Relaxed structures from a DFT study of these cases:
- MoO2Cl2 adsorbed on a full inhibitor layer of (dimethylamino)trimethylsilane (bound by SiMe3(NMe2) + H* → SiC3H9* + C2H7N; 2.5 per nm²) on α-cristobalite SiO2(101) with 4.9 single silanols per nm²
- the reaction O-H* + MoO2Cl2 → O-MoO2Cl* + HCl at a full inhibitor layer of (dimethylamino)trimethylsilane (bound by SiMe3(NMe2) + H* → SiC3H9* + C2H7N; 2.5 per nm²) on α-cristobalite SiO2(101) with 4.9 single silanols per nm²
- the reaction O-[C3H9Si]* + MoO2Cl2 → O-MoOCl2(O[C3H9Si])* at a full inhibitor layer of (dimethylamino)trimethylsilane (bound by SiMe3(NMe2) + H* → SiC3H9* + C2H7N; 2.5 per nm²) on α-cristobalite SiO2(101) with 4.9 single silanols per nm²
- MoO2Cl2 adsorbed on a full inhibitor layer of (dimethylamino)trimethylsilane (bound by SiMe3(NMe2) + H* → SiC3H9* + C2H7N; 2.5 per nm²), less one molecule per cell, on α-cristobalite SiO2(101) with 4.9 single silanols per nm²
- the reaction O-H* + MoO2Cl2 → O-MoO2Cl* + HCl at a full inhibitor layer of (dimethylamino)trimethylsilane (bound by SiMe3(NMe2) + H* → SiC3H9* + C2H7N; 2.5 per nm²), less one molecule per cell, on α-cristobalite SiO2(101) with 4.9 single silanols per nm²
- the reaction O-[C3H9Si]* + MoO2Cl2 → O-MoOCl2(O[C3H9Si])* at a full inhibitor layer of (dimethylamino)trimethylsilane (bound by SiMe3(NMe2) + H* → SiC3H9* + C2H7N; 2.5 per nm²), less one molecule per cell, on α-cristobalite SiO2(101) with 4.9 single silanols per nm²

They can include metastable forms and reference structures, such as a clean host or a free molecule. Learned potentials proposed many of the starting structures, and made any amorphous part.

A slab (C12Cl2H48MoO66Si36), relaxed in r2SCAN+rVV10 with the first 40 atoms held:
165
Lattice="12.8567 0 0 -2.0524 12.6918 0 0 0 27.5" pbc="T T F"
H 7.08 2.814 6
H 3.353 5.987 6
H -0.375 9.16 6
H 8.755 12.333 6
H 1.73 0.184 6.474
H 10.859 3.357 6.474
H 7.132 6.53 6.474
H 3.405 9.703 6.474
O 5.86 1.102 7.332
O 2.133 4.275 7.332
O 11.262 7.448 7.332
O 7.535 10.621 7.332
Si 6.589 2.542 7.355
Si 2.862 5.715 7.355
Si -0.866 8.888 7.355
Si 8.264 12.061 7.355
Si 2.254 0.295 7.843
O 9.267 0.518 7.773
Si 11.383 3.467 7.843
O 5.539 3.691 7.773
Si 7.656 6.64 7.843
O 1.812 6.864 7.773
Si 3.929 9.813 7.843
O 10.941 10.037 7.773
O 0 2.816 7.898
O 9.129 5.989 7.898
O 5.402 9.162 7.898
O 1.675 12.335 7.898
Si 5.232 0.017 8.345
O 2.383 1.84 8.29
Si 1.505 3.19 8.345
O 11.512 5.013 8.29
Si 10.634 6.363 8.345
O 7.785 8.186 8.29
Si 6.907 9.536 8.345
O 4.058 11.358 8.29
O 7.806 2.577 8.414
O 4.078 5.75 8.414
O 0.351 8.923 8.414
O 9.481 12.096 8.414
Si 9.101 1.718 8.842
Si 5.379 4.893 8.846
Si 1.647 8.066 8.842
Si 10.779 11.241 8.843
O 10.407 2.67 8.866
O 6.681 5.848 8.864
O 2.954 9.016 8.866
O -0.773 12.193 8.864
O 5.229 0.624 9.848
O 1.579 3.808 9.838
O 10.66 6.977 9.841
O 6.993 10.143 9.842
O 8.855 1.111 10.313
O 5.193 4.313 10.339
O 1.405 7.483 10.325
O 10.571 10.661 10.33
O 0.176 2.095 11.214
O 5.541 8.464 11.212
Si 4.673 0.367 11.345
Si 0.953 3.509 11.292
O 9.287 5.273 11.286
Si 10.053 6.696 11.308
Si 6.362 9.855 11.296
O 1.826 11.648 11.354
O -0.086 4.694 11.648
O 5.343 11.054 11.647
O 9.046 7.887 11.711
Si 9.453 1.273 11.803
O 3.678 1.564 11.776
Si 1.981 7.628 11.825
Si -1.729 10.84 11.834
O 10.923 0.609 11.866
Si 5.731 4.515 11.85
O 3.451 6.969 11.901
O 7.185 3.841 12.035
O -0.272 10.16 11.966
O 9.595 2.83 12.201
O 5.863 6.075 12.25
Si 12.422 1.048 12.284
Si 4.958 7.413 12.289
O 2.107 9.172 12.283
O -1.592 12.392 12.266
O 5.896 0.365 12.4
O 2.086 3.506 12.449
Si 8.729 4.185 12.353
O 11.238 6.688 12.413
Si 1.246 10.543 12.38
O 7.486 9.802 12.463
O 8.475 0.503 12.827
O 4.685 3.795 12.842
Si -0.29 5.842 12.764
O 0.987 6.83 12.818
Si 8.865 9.036 12.837
O 10.09 10.094 12.815
Si 5.154 12.193 12.78
Si 3.456 2.74 12.866
O 12.439 1.761 13.726
O 4.998 8.11 13.746
O 8.825 4.749 13.87
O 1.351 11.173 13.867
H 9.699 4.944 14.223
O -0.578 5.194 14.229
H 5.003 10.542 14.247
O 4.989 11.505 14.24
O 8.818 8.408 14.318
O 3.323 2.19 14.369
H -0.989 8.398 14.372
H 0.011 4.49 14.517
H 1.419 10.579 14.623
H 6.358 2.659 14.675
H 2.88 6.064 14.844
H 5.868 5.327 15.034
H 10.246 11.651 15.018
H 9.776 0.616 15.069
H 6.284 0.954 15.149
H 7.051 6.604 15.239
H 2.341 7.704 15.192
Si 12.125 1.388 15.311
H 9.844 2.361 15.304
Si 4.806 7.556 15.306
C -1.328 8.812 15.325
H -1.177 9.891 15.294
H -1.021 12.351 15.319
C 6.019 1.969 15.45
C 3.059 6.933 15.483
C 10.291 1.412 15.613
C 6.084 6.24 15.593
C 10.784 12.391 15.617
Si 9.766 8.305 15.68
Si 4.194 2.106 15.782
H 10.586 5.977 15.758
H 1.102 2.923 15.884
H -0.686 8.389 16.104
H 1.708 12.407 16.078
H 6.091 9.466 16.204
C 0.13 2.692 16.328
H 4.091 4.533 16.274
H 8.885 6.026 16.282
C 9.839 6.552 16.31
H 4.364 9.811 16.271
H 6.581 2.196 16.361
H -0.454 3.613 16.41
C 5.111 9.026 16.407
O 1.695 9.902 16.422
H 2.837 6.641 16.513
H 6.175 5.973 16.649
H 8.717 10.373 16.588
C 3.598 0.598 16.697
H 10.078 1.277 16.677
H 10.706 12.091 16.665
C 3.843 3.619 16.812
H 2.535 0.665 16.941
C 8.971 9.385 16.977
H 2.798 3.68 17.119
H 0.314 2.341 17.346
H 10.177 6.581 17.351
H 8.053 8.924 17.35
H 5.096 8.73 17.459
H 4.16 0.488 17.629
H 4.456 3.595 17.717
H 9.641 9.522 17.83
Mo 1.483 9.824 18.091
O 1.461 8.199 18.491
Cl -0.483 10.721 18.696
Cl 3.21 10.781 19.157

A slab (C12Cl2H48MoO66Si36), relaxed in r2SCAN+rVV10 with the first 40 atoms held:
165
Lattice="12.8567 0 0 -2.0524 12.6918 0 0 0 27.5" pbc="T T F"
H 7.08 2.814 6
H 3.353 5.987 6
H -0.375 9.16 6
H 8.755 12.333 6
H 1.73 0.184 6.474
H 10.859 3.357 6.474
H 7.132 6.53 6.474
H 3.405 9.703 6.474
O 5.86 1.102 7.332
O 2.133 4.275 7.332
O 11.262 7.448 7.332
O 7.535 10.621 7.332
Si 6.589 2.542 7.355
Si 2.862 5.715 7.355
Si -0.866 8.888 7.355
Si 8.264 12.061 7.355
Si 2.254 0.295 7.843
O 9.267 0.518 7.773
Si 11.383 3.467 7.843
O 5.539 3.691 7.773
Si 7.656 6.64 7.843
O 1.812 6.864 7.773
Si 3.929 9.813 7.843
O 10.941 10.037 7.773
O 0 2.816 7.898
O 9.129 5.989 7.898
O 5.402 9.162 7.898
O 1.675 12.335 7.898
Si 5.232 0.017 8.345
O 2.383 1.84 8.29
Si 1.505 3.19 8.345
O 11.512 5.013 8.29
Si 10.634 6.363 8.345
O 7.785 8.186 8.29
Si 6.907 9.536 8.345
O 4.058 11.358 8.29
O 7.806 2.577 8.414
O 4.078 5.75 8.414
O 0.351 8.923 8.414
O 9.481 12.096 8.414
Si 9.101 1.718 8.842
Si 5.379 4.894 8.846
Si 1.646 8.066 8.843
Si 10.779 11.241 8.842
O 10.407 2.67 8.866
O 6.681 5.848 8.863
O 2.953 9.016 8.866
O -0.773 12.192 8.864
O 5.226 0.618 9.85
O 1.586 3.804 9.839
O 10.66 6.98 9.839
O 6.988 10.146 9.841
O 8.858 1.113 10.315
O 5.198 4.313 10.339
O 1.401 7.48 10.325
O 10.569 10.666 10.331
O 0.168 2.101 11.214
O 5.517 8.479 11.207
Si 4.668 0.373 11.348
Si 0.954 3.511 11.292
O 9.276 5.284 11.284
Si 10.047 6.704 11.304
Si 6.347 9.865 11.292
O 1.813 11.658 11.371
O -0.084 4.701 11.636
O 5.336 11.07 11.642
O 9.043 7.899 11.7
Si 9.448 1.282 11.807
O 3.68 1.579 11.769
Si 1.97 7.629 11.827
Si -1.738 10.849 11.837
O 10.918 0.619 11.881
Si 5.727 4.528 11.851
O 3.44 6.972 11.911
O -0.284 10.164 11.977
O 7.18 3.855 12.053
O 9.59 2.841 12.198
O 5.859 6.091 12.239
Si 12.419 1.058 12.29
Si 4.948 7.424 12.287
O 2.095 9.175 12.28
O -1.598 12.401 12.27
O 5.888 0.373 12.405
Si 8.726 4.197 12.357
O 11.233 6.696 12.409
Si 1.236 10.545 12.389
O 2.077 3.5 12.459
O 7.47 9.805 12.459
O 8.467 0.517 12.83
O 4.672 3.818 12.84
Si -0.3 5.84 12.758
O 0.97 6.837 12.822
Si 8.851 9.044 12.83
O 10.072 10.107 12.814
Si 5.148 12.202 12.783
Si 3.457 2.746 12.87
O 12.443 1.777 13.732
O 4.998 8.12 13.744
O 8.843 4.762 13.872
O 1.345 11.158 13.883
H 9.726 4.946 14.212
O -0.59 5.163 14.211
O 4.992 11.515 14.242
O 8.8 8.407 14.307
H -1.051 8.463 14.276
H 4.977 10.552 14.256
O 3.351 2.185 14.37
H -0.128 4.337 14.391
H 6.38 2.745 14.619
H 1.389 10.554 14.632
H 2.938 6.002 14.762
H 10.342 11.645 14.981
H 9.822 0.54 15.069
H 6.39 1.042 15.103
H 5.883 5.33 15.051
H 2.324 7.606 15.148
H 7.057 6.62 15.229
Si 12.151 1.368 15.317
H 9.846 2.282 15.333
Si 4.798 7.549 15.298
C -1.338 8.799 15.275
H -1.15 9.872 15.33
H -0.946 12.381 15.305
C 6.081 2.044 15.401
C 3.072 6.86 15.427
C 10.319 1.339 15.624
C 6.096 6.254 15.594
C -2 12.388 15.596
Si 9.755 8.317 15.665
Si 4.257 2.093 15.765
H 10.576 5.988 15.8
H 1.11 2.916 15.924
H -0.679 8.282 15.979
H 1.886 12.368 16.011
H 5.999 9.496 16.233
H 6.642 2.301 16.304
C 0.128 2.682 16.344
H 4.059 4.504 16.296
H 8.87 6.048 16.3
C 9.822 6.577 16.329
H 4.256 9.769 16.292
H -0.457 3.603 16.406
H 2.85 6.522 16.443
C 5.036 9.014 16.42
O 1.624 9.768 16.444
H 8.735 10.413 16.535
H 10.778 12.069 16.638
C 3.747 0.539 16.651
H 10.112 1.18 16.687
H 6.195 6.003 16.653
C 3.87 3.574 16.831
H 2.686 0.55 16.911
C 8.985 9.432 16.946
H 2.834 3.586 17.175
H 8.067 8.99 17.341
H 0.285 2.333 17.369
H 10.146 6.63 17.374
H 5.022 8.706 17.469
H 4.324 0.421 17.573
H 4.515 3.568 17.714
H 9.666 9.584 17.788
Mo 1.248 9.489 18.061
Cl 0.715 7.33 18.377
Cl -0.425 10.822 18.739
O 2.626 9.836 18.945

A slab (C12Cl2H48MoO66Si36), relaxed in r2SCAN+rVV10 with the first 40 atoms held:
165
Lattice="12.8567 0 0 -2.0524 12.6918 0 0 0 27.5" pbc="T T F"
H 7.08 2.814 6
H 3.353 5.987 6
H -0.375 9.16 6
H 8.755 12.333 6
H 1.73 0.184 6.474
H 10.859 3.357 6.474
H 7.132 6.53 6.474
H 3.405 9.703 6.474
O 5.86 1.102 7.332
O 2.133 4.275 7.332
O 11.262 7.448 7.332
O 7.535 10.621 7.332
Si 6.589 2.542 7.355
Si 2.862 5.715 7.355
Si -0.866 8.888 7.355
Si 8.264 12.061 7.355
Si 2.254 0.295 7.843
O 9.267 0.518 7.773
Si 11.383 3.467 7.843
O 5.539 3.691 7.773
Si 7.656 6.64 7.843
O 1.812 6.864 7.773
Si 3.929 9.813 7.843
O 10.941 10.037 7.773
O 0 2.816 7.898
O 9.129 5.989 7.898
O 5.402 9.162 7.898
O 1.675 12.335 7.898
Si 5.232 0.017 8.345
O 2.383 1.84 8.29
Si 1.505 3.19 8.345
O 11.512 5.013 8.29
Si 10.634 6.363 8.345
O 7.785 8.186 8.29
Si 6.907 9.536 8.345
O 4.058 11.358 8.29
O 7.806 2.577 8.414
O 4.078 5.75 8.414
O 0.351 8.923 8.414
O 9.481 12.096 8.414
Si 9.101 1.718 8.843
Si 5.38 4.894 8.845
Si 1.646 8.066 8.844
Si 10.779 11.241 8.842
O 10.408 2.67 8.867
O 6.682 5.849 8.865
O 2.954 9.015 8.868
O -0.772 12.192 8.866
O 5.231 0.622 9.848
O 1.585 3.802 9.842
O 10.657 6.981 9.839
O 6.986 10.141 9.844
O 8.861 1.116 10.318
O 5.197 4.315 10.338
O 1.4 7.482 10.327
O 10.564 10.658 10.327
O 0.169 2.086 11.201
O 5.53 8.458 11.212
Si 4.666 0.353 11.34
Si 0.954 3.495 11.294
O 9.287 5.267 11.279
Si 10.048 6.694 11.303
Si 6.351 9.849 11.296
O 1.825 11.631 11.338
O -0.086 4.68 11.651
O 9.039 7.881 11.71
O 5.33 11.044 11.654
Si 9.448 1.274 11.814
O 3.67 1.548 11.772
Si 5.729 4.517 11.85
Si 1.97 7.621 11.83
Si -1.737 10.836 11.831
O 10.918 0.611 11.888
O 3.441 6.963 11.905
O 7.184 3.847 12.041
O -0.282 10.15 11.961
O 9.588 2.829 12.22
Si 12.425 1.046 12.285
O 5.855 6.075 12.26
Si 4.946 7.411 12.293
O 2.093 9.163 12.296
O -1.595 12.387 12.262
O 5.885 0.352 12.4
Si 8.727 4.19 12.358
O 11.238 6.687 12.403
Si 1.236 10.538 12.375
O 2.076 3.473 12.464
O 7.474 9.796 12.462
O 8.464 0.498 12.828
O 4.674 3.794 12.827
Si -0.3 5.829 12.763
O 0.977 6.817 12.822
Si 8.854 9.033 12.835
O 10.077 10.094 12.811
Si 5.146 12.183 12.787
Si 3.461 2.723 12.867
O 12.469 1.767 13.726
O 4.979 8.113 13.749
O 1.339 11.195 13.848
O 8.833 4.772 13.869
H 9.713 4.948 14.218
O -0.605 5.175 14.222
H -1.062 8.428 14.198
H 6.435 1.753 14.343
O 8.803 8.407 14.317
H 4.963 10.552 14.271
O 4.979 11.514 14.254
O 3.384 2.174 14.376
H -0.121 4.372 14.445
H 1.354 10.632 14.632
H 2.912 6.007 14.825
H 5.774 5.336 15.042
H 10.574 11.648 15.027
H 9.972 0.363 15.064
H 6.446 3.351 15.073
C 6.178 2.309 15.245
H 7.016 6.559 15.247
H 2.293 7.617 15.176
C -1.301 8.746 15.215
H -0.755 12.498 15.232
Si 12.235 1.351 15.317
Si 4.776 7.561 15.308
H -1.079 9.811 15.292
H 9.873 2.097 15.354
C 3.047 6.882 15.467
C 10.41 1.186 15.634
C 6.037 6.234 15.604
C -1.784 12.437 15.597
Si 4.389 2.068 15.702
Si 9.787 8.326 15.656
H 10.534 5.976 15.833
H 2.574 12.316 15.802
H 1.068 3.057 15.905
H -0.633 8.194 15.883
H 6.812 1.932 16.054
H 6.021 9.489 16.226
C 0.107 2.743 16.325
H 8.835 6.099 16.343
H 4.284 9.8 16.292
H -0.556 3.61 16.378
C 9.804 6.598 16.357
C 5.048 9.029 16.42
O 1.634 9.807 16.36
C 4.182 0.379 16.455
H 3.848 4.363 16.462
H 2.836 6.571 16.495
H 8.893 10.489 16.49
H 3.13 0.131 16.616
H -1.77 12.135 16.646
H 10.212 0.996 16.693
H 6.118 5.956 16.658
C 3.871 3.376 16.928
C 9.094 9.506 16.922
H 8.159 9.126 17.342
H 4.699 0.347 17.418
H 0.293 2.423 17.353
H 2.886 3.181 17.356
H 10.137 6.657 17.399
H 5.035 8.721 17.469
H 9.798 9.643 17.748
H 4.592 3.417 17.75
Mo 1.173 9.711 17.978
O -0.19 10.664 18.176
Cl 0.665 7.587 18.505
Cl 2.825 10.451 19.304

A slab (C12H48O64Si36), relaxed in r2SCAN+rVV10 with the first 40 atoms held:
160
Lattice="12.8567 0 0 -2.0524 12.6918 0 0 0 25" pbc="T T F"
H 7.08 2.814 6
H 3.353 5.987 6
H -0.375 9.16 6
H 8.755 12.333 6
H 1.73 0.184 6.474
H 10.859 3.357 6.474
H 7.132 6.53 6.474
H 3.405 9.703 6.474
O 5.86 1.102 7.332
O 2.133 4.275 7.332
O 11.262 7.448 7.332
O 7.535 10.621 7.332
Si 6.589 2.542 7.355
Si 2.862 5.715 7.355
Si -0.866 8.888 7.355
Si 8.264 12.061 7.355
Si 2.254 0.295 7.843
O 9.267 0.518 7.774
Si 11.383 3.467 7.843
O 5.539 3.691 7.774
Si 7.656 6.64 7.843
O 1.812 6.864 7.774
Si 3.929 9.813 7.843
O 10.941 10.037 7.774
O 0 2.816 7.898
O 9.129 5.989 7.898
O 5.402 9.162 7.898
O 1.675 12.335 7.898
Si 5.232 0.017 8.345
O 2.383 1.84 8.29
Si 1.505 3.19 8.345
O 11.512 5.013 8.29
Si 10.634 6.363 8.345
O 7.785 8.186 8.29
Si 6.907 9.536 8.345
O 4.058 11.358 8.29
O 7.806 2.577 8.414
O 4.078 5.75 8.414
O 0.351 8.923 8.414
O 9.481 12.096 8.414
Si 9.1 1.718 8.844
Si 5.378 4.893 8.847
Si 1.646 8.064 8.843
Si 10.784 11.242 8.848
O 10.407 2.668 8.868
O 6.682 5.848 8.866
O 2.953 9.015 8.867
O -0.773 12.199 8.863
O 5.223 0.652 9.833
O 1.576 3.808 9.836
O 10.643 6.977 9.842
O 6.988 10.142 9.844
O 8.845 1.116 10.319
O 5.185 4.315 10.34
O 1.399 7.463 10.318
O 10.627 10.672 10.347
O 0.102 2.148 11.219
O 5.512 8.474 11.208
Si 4.621 0.395 11.308
Si 0.918 3.542 11.282
O 9.261 5.301 11.32
Si 10.031 6.724 11.313
Si 6.334 9.864 11.292
O 1.805 11.659 11.305
O -0.098 4.755 11.606
O 5.316 11.075 11.619
O 3.618 1.586 11.731
O 9.033 7.929 11.702
Si 9.412 1.283 11.821
Si 1.965 7.639 11.82
O 10.882 0.626 11.913
Si 5.701 4.523 11.857
O 3.43 6.973 11.924
Si -1.736 10.895 11.872
O 7.155 3.853 12.057
O -0.281 10.244 12.127
O 9.549 2.84 12.22
O 2.107 9.198 12.208
Si 12.378 1.1 12.305
O 5.836 6.083 12.255
Si 4.938 7.426 12.297
O -1.621 12.456 12.274
O 5.833 0.399 12.38
O 2.039 3.522 12.449
Si 8.697 4.206 12.378
O 11.222 6.734 12.412
Si 1.275 10.574 12.392
O 7.443 9.818 12.475
Si 5.082 12.212 12.742
O 8.42 0.497 12.831
Si 3.409 2.745 12.849
O 4.643 3.796 12.834
Si -0.311 5.873 12.752
O 0.958 6.872 12.828
Si 8.841 9.071 12.838
O 10.04 10.158 12.811
O 12.401 1.822 13.748
O 4.999 8.138 13.744
O 8.789 4.758 13.899
O 1.482 11.138 13.902
H 9.656 4.995 14.246
O -0.595 5.163 14.189
H 2.397 11.292 14.17
O 4.737 11.51 14.173
O 3.28 2.152 14.334
H -0.204 4.292 14.318
O 8.81 8.44 14.317
H 5.138 10.65 14.34
H -0.957 8.352 14.386
H 6.292 2.687 14.718
H 2.758 6.304 14.926
H 9.798 0.506 15.029
H 5.779 5.379 15.047
H 10.312 11.672 15.015
H 6.233 0.979 15.179
H -1.168 9.922 15.151
Si 12.099 1.391 15.329
H 9.768 2.243 15.322
H 7.014 6.601 15.277
Si 4.812 7.648 15.325
H 2.369 7.976 15.31
C -1.316 8.852 15.288
H -0.974 12.429 15.275
C 5.944 1.987 15.481
C 10.262 1.309 15.606
C 6.029 6.276 15.618
C 3.036 7.147 15.564
C 10.84 12.427 15.603
Si 9.786 8.358 15.669
Si 4.11 2.117 15.777
H 10.581 6.018 15.767
H 0.99 3 15.97
H 3.921 4.567 16.119
H -0.674 8.53 16.114
H 6.168 9.577 16.094
H 1.482 12.422 16.158
H 8.88 6.096 16.29
C 9.842 6.609 16.314
H 4.439 9.902 16.317
H 6.482 2.214 16.407
C 0.009 2.731 16.37
H 12.249 3.633 16.407
C 5.211 9.132 16.38
H 2.835 6.859 16.599
H 8.753 10.441 16.56
H 10.809 12.113 16.649
C 3.487 0.652 16.74
H 10.042 1.126 16.662
C 3.74 3.68 16.726
H 6.099 5.993 16.671
H 2.448 0.796 17.047
C 9.014 9.46 16.962
H 2.708 3.72 17.079
H 0.153 2.397 17.4
H 10.179 6.638 17.355
H 5.293 8.845 17.431
H 8.104 9.009 17.367
H 4.084 0.516 17.646
H 4.392 3.745 17.602
H 9.705 9.614 17.795

A slab (C12H48O64Si36), relaxed in r2SCAN+rVV10 with the first 40 atoms held:
160
Lattice="12.8567 0 0 -2.0524 12.6918 0 0 0 25" pbc="T T F"
H 7.08 2.814 6
H 3.353 5.987 6
H -0.375 9.16 6
H 8.755 12.333 6
H 1.73 0.184 6.474
H 10.859 3.357 6.474
H 7.132 6.53 6.474
H 3.405 9.703 6.474
O 5.86 1.102 7.332
O 2.133 4.275 7.332
O 11.262 7.448 7.332
O 7.535 10.621 7.332
Si 6.589 2.542 7.355
Si 2.862 5.715 7.355
Si -0.866 8.888 7.355
Si 8.264 12.061 7.355
Si 2.254 0.295 7.843
O 9.267 0.518 7.774
Si 11.383 3.467 7.843
O 5.539 3.691 7.774
Si 7.656 6.64 7.843
O 1.812 6.864 7.774
Si 3.929 9.813 7.843
O 10.941 10.037 7.774
O 0 2.816 7.898
O 9.129 5.989 7.898
O 5.402 9.162 7.898
O 1.675 12.335 7.898
Si 5.232 0.017 8.345
O 2.383 1.84 8.29
Si 1.505 3.19 8.345
O 11.512 5.013 8.29
Si 10.634 6.363 8.345
O 7.785 8.186 8.29
Si 6.907 9.536 8.345
O 4.058 11.358 8.29
O 7.806 2.577 8.414
O 4.078 5.75 8.414
O 0.351 8.923 8.414
O 9.481 12.096 8.414
Si 9.101 1.718 8.842
Si 5.379 4.894 8.846
Si 1.646 8.065 8.843
Si 10.779 11.242 8.84
O 10.408 2.67 8.866
O 6.681 5.849 8.863
O 2.952 9.016 8.867
O -0.771 12.191 8.865
O 1.589 3.807 9.838
O 10.66 6.983 9.837
O 6.985 10.143 9.843
O 5.228 0.613 9.851
O 8.859 1.116 10.316
O 5.2 4.316 10.34
O 1.403 7.473 10.323
O 10.564 10.667 10.327
O 0.184 2.095 11.21
O 5.524 8.479 11.222
Si 0.962 3.509 11.292
O 9.286 5.286 11.289
Si 10.054 6.707 11.305
Si 6.353 9.864 11.301
Si 4.685 0.376 11.356
O 1.854 11.65 11.412
O -0.082 4.692 11.639
O 9.051 7.9 11.708
O 5.345 11.07 11.657
Si 9.461 1.286 11.804
O 3.684 1.574 11.766
Si 1.977 7.618 11.824
Si -1.737 10.849 11.829
O 10.929 0.62 11.866
Si 5.734 4.527 11.851
O 3.448 6.964 11.906
O 7.188 3.854 12.045
O -0.283 10.157 11.956
O 9.602 2.844 12.197
O 5.866 6.088 12.249
Si 12.428 1.056 12.286
Si 4.951 7.419 12.298
O 2.095 9.165 12.272
O -1.588 12.398 12.269
O 5.912 0.396 12.403
Si 8.733 4.198 12.358
O 11.246 6.702 12.403
Si 1.232 10.529 12.388
O 2.085 3.499 12.458
O 7.48 9.804 12.465
O 8.489 0.519 12.834
O 4.681 3.811 12.838
Si -0.295 5.837 12.756
O 0.984 6.822 12.823
Si 8.863 9.046 12.836
O 10.081 10.112 12.814
Si 5.164 12.214 12.788
Si 3.465 2.742 12.867
O 12.445 1.775 13.727
O 4.984 8.113 13.754
O 8.841 4.76 13.875
O 1.303 11.113 13.904
H 9.72 4.948 14.22
O -0.599 5.173 14.211
O 8.83 8.418 14.317
H 4.941 10.587 14.28
O 5.001 11.547 14.255
O 3.361 2.171 14.364
H -0.111 4.373 14.43
H -0.917 8.32 14.447
H 0.857 10.603 14.585
H 6.376 2.901 14.668
H 2.762 6.219 14.904
H 6.443 1.173 15.046
H 10.388 11.678 15.038
H 9.853 0.51 15.073
H 5.71 5.307 15.071
H -1.244 9.938 15.087
H 6.983 6.505 15.233
Si 12.16 1.395 15.319
H 9.834 2.251 15.337
Si 4.793 7.595 15.328
H 2.342 7.885 15.283
C -1.314 8.872 15.302
H -0.904 12.462 15.274
C 6.096 2.144 15.402
C 3.019 7.067 15.545
C 10.331 1.321 15.628
C 6.001 6.212 15.61
C -1.942 12.44 15.618
Si 9.784 8.354 15.677
Si 4.269 2.097 15.761
H 10.593 6.024 15.797
H 1.077 3.004 15.906
H 2.053 12.349 15.975
H 6.118 9.523 16.141
H -0.687 8.647 16.171
H 6.641 2.362 16.325
C 0.102 2.743 16.328
H 3.797 4.48 16.272
H 8.89 6.099 16.301
C 9.85 6.614 16.338
H 4.39 9.834 16.339
H -0.51 3.646 16.389
C 5.163 9.064 16.408
H 8.742 10.449 16.521
C 3.849 0.502 16.617
H 2.811 6.779 16.578
H 10.129 1.157 16.691
H 6.095 5.953 16.667
H -1.96 12.136 16.667
C 3.795 3.547 16.837
H 2.788 0.44 16.869
C 9.007 9.478 16.945
H 2.806 3.427 17.282
H 0.273 2.406 17.353
H 10.174 6.648 17.382
H 8.096 9.031 17.351
H 4.42 0.412 17.545
H 5.224 8.761 17.456
H 4.515 3.657 17.653
H 9.689 9.652 17.782
